Rb4GeS4 (P-43m)

The formula and the starting structure were drawn at random, so another structure may well be more stable.

Structure relaxed by PBEsol in the program VASP. Also run on that structure: the hybrid HSE06@PBE (GPAW) and revTPSS (VASP). Relaxed separately: the machine-learned potential SevenNet-0.

Computing times, on virtual CPUs of a shared server
Method | k-points | One run
PBEsol (VASP) | 4×4×4 | not given
revTPSS (VASP) | 4×4×4 | not given
HSE06@PBE (GPAW) | 2×2×2 | 62 s on 2 CPUs
SevenNet-0 | n/a | under 1 s on 1 CPU
One run is the wall time to compute the 9-atom cell from scratch, at fixed geometry with those k-points, plus any analysis of its bands, orbitals and charges, which differs between methods.

The formation energy's elemental references include the S8 molecule.

Cubic, P-43m (No. 215), with a = 6.563 Å
S 4e (0.302, 0.302, 0.698)
Ge 1b (1/2, 1/2, 1/2)
Rb 4e (0.214, 0.214, 0.214)

Property | Method and value
Band gap (eV) | PBEsol gives 2.22, HSE06@PBE gives 3.36, revTPSS gives 2.62
Formation energy (eV/atom) | PBEsol gives −0.979, SevenNet-0 gives −0.991
Volume per atom (Å³) | PBEsol gives 31.41, SevenNet-0 gives 34.76
Bulk modulus (GPa) | SevenNet-0 gives 10
Harmonic-mean electron mass (m_e) | PBEsol gives 0.413

In PBEsol the gap is direct; the valence edge is mainly S p; the conduction edge is mainly S p, S s and Ge s.

At 0 K, SevenNet-0 finds no imaginary vibration in a supercell of 72 atoms.